Relaxed structures: In0.3125Ga0.6875P/In0.0625Al0.9375As0.5P0.5 on In0.0625Al0.9375As0.5P0.5(001)

Each layer is strained to the substrate's lattice, and an alloy is one quasirandom cell.

Bulk In0.3125Ga0.6875P, strained in its (001) plane (11 Ga, 5 In and 16 P atoms), relaxed in r2SCAN+rVV10:
32
Lattice="7.9069 0 0 0 7.9069 0 0 0 11.1302" pbc="T T T"
In 0.007 3.989 0.695
Ga 3.953 3.994 0.695
In 0.009 7.867 0.695
In 3.947 7.875 0.695
P 5.837 4.065 2.108
P 2.071 3.954 2.176
P 5.933 7.8 2.202
P 1.979 0.005 2.269
Ga 1.996 1.995 3.57
In 5.917 2.001 3.554
Ga 1.994 5.915 3.555
Ga 5.914 5.911 3.552
P 3.967 5.927 4.897
P 7.893 5.911 4.874
P 0.092 1.988 4.981
P 3.865 1.978 5.004
Ga 3.953 3.985 6.261
Ga 7.906 3.982 6.26
Ga 3.952 7.873 6.261
Ga 7.906 7.872 6.261
P 1.978 4.056 7.543
P 5.912 0.001 7.623
P 5.927 3.953 7.6
P 1.989 7.801 7.566
In 1.997 1.99 8.969
Ga 5.907 1.995 8.972
Ga 1.993 5.912 8.956
Ga 5.911 5.913 8.958
P 0.012 5.928 10.229
P 7.807 1.974 10.343
P 3.937 5.84 10.322
P 4.047 2.075 10.438

Bulk In0.0625Al0.9375As0.5P0.5, strained in its (001) plane (15 Al, 8 As, 1 In and 8 P atoms), relaxed in r2SCAN+rVV10:
32
Lattice="7.9069 0 0 0 7.9069 0 0 0 11.1663" pbc="T T T"
Al 0.003 3.999 0.747
In 0.043 7.864 0.697
Al 3.951 3.957 0.791
Al 3.905 7.904 0.751
P 1.963 3.969 2.119
P 5.946 3.97 2.117
P 2.055 7.897 2.207
As 5.85 7.898 2.206
Al 1.947 1.996 3.471
Al 5.968 2.045 3.514
Al 1.988 5.914 3.512
Al 5.924 5.868 3.556
P 0.018 1.992 4.863
As 3.942 2.002 4.886
P 0.016 5.915 4.862
P 3.941 5.904 4.879
Al 0.047 3.956 6.229
Al 0.004 7.905 6.188
Al 3.952 7.856 6.235
Al 3.905 4.002 6.276
P 1.972 3.968 7.63
As 5.932 3.966 7.625
As 1.963 7.89 7.654
As 5.945 7.889 7.651
Al 1.991 2.035 9.004
Al 5.91 1.989 9.047
Al 1.943 5.866 9.05
Al 5.961 5.91 9.093
As 0.01 2.09 10.407
P 0.011 5.814 10.409
As 3.936 1.99 10.495
As 3.938 5.917 10.491

A superlattice of the two layers (22 Al, 10 As, 15 Ga, 11 In and 38 P atoms), relaxed in r2SCAN:
96
Lattice="7.9069 0 0 0 7.9069 0 0 0 33.4486" pbc="T T T"
In 0.041 3.975 0.696
In 0.036 7.889 0.666
In 3.926 7.859 0.706
Ga 3.917 4.013 0.776
P 5.856 4.055 2.107
P 2.052 3.963 2.239
P 5.946 7.812 2.172
P 1.969 0.004 2.29
Ga 5.928 5.919 3.537
Ga 1.994 1.99 3.597
In 5.922 1.995 3.557
Ga 1.982 5.928 3.592
P 3.979 5.933 4.896
P 7.884 5.919 4.893
P 0.087 1.986 4.995
P 3.873 1.978 5.012
Ga 3.958 3.989 6.265
Ga 7.904 3.984 6.268
Ga 3.958 7.874 6.268
Ga 7.903 7.876 6.272
P 1.979 4.056 7.548
P 5.916 0.003 7.628
P 5.929 3.954 7.608
P 1.988 7.803 7.566
In 1.992 1.987 8.976
Ga 5.913 1.992 8.973
Ga 1.99 5.917 8.956
Ga 5.918 5.919 8.957
P 0.011 5.933 10.238
P 3.943 5.853 10.308
P 7.803 1.968 10.358
P 4.053 2.064 10.428
Ga 3.962 3.996 11.781
In 7.906 3.991 11.831
In 3.956 7.873 11.833
In 0.004 7.863 11.85
P 5.81 4.071 13.224
P 2.1 3.956 13.251
P 1.988 0.004 13.408
P 5.925 7.792 13.37
Ga 2.023 2.028 14.665
In 5.888 2.02 14.684
Ga 2.021 5.884 14.655
Ga 5.881 5.886 14.709
P 0.013 5.792 15.936
P 0.109 2.105 16.027
P 3.932 5.912 16.092
P 3.846 1.989 16.168
Al 0.029 3.978 17.439
In 0.055 7.874 17.359
Al 3.889 7.889 17.433
Al 3.927 3.967 17.475
P 1.966 3.98 18.824
P 5.944 3.963 18.772
P 2.051 7.884 18.893
As 5.853 7.899 18.859
Al 1.951 1.992 20.143
Al 5.963 2.043 20.173
Al 1.984 5.917 20.203
Al 5.926 5.865 20.207
P 0.013 1.992 21.52
P 0.005 5.914 21.529
P 3.95 5.904 21.543
As 3.945 2 21.552
Al 7.906 7.905 22.841
Al 0.043 3.953 22.885
Al 3.908 4.002 22.938
Al 3.956 7.855 22.894
P 1.967 3.968 24.281
As 5.936 3.965 24.284
As 1.96 7.889 24.299
As 5.948 7.888 24.303
Al 1.986 2.031 25.647
Al 5.915 1.984 25.693
Al 1.938 5.87 25.696
Al 5.966 5.913 25.742
As 3.936 1.986 27.121
As 0.01 2.076 27.057
P 0.012 5.828 27.063
As 3.937 5.92 27.123
Al 3.903 0 28.542
Al 0.001 3.997 28.541
In 0.041 7.866 28.545
Al 3.954 3.954 28.571
P 1.97 3.961 29.886
P 5.939 3.969 29.9
P 2.086 7.902 30.026
As 5.818 7.897 30.028
Al 1.968 2.019 31.268
Al 5.948 2.059 31.313
Al 2.013 5.888 31.284
Al 5.895 5.85 31.354
P 0.018 1.992 32.589
P 0.028 5.918 32.552
As 3.943 2.107 32.713
P 3.923 5.803 32.691
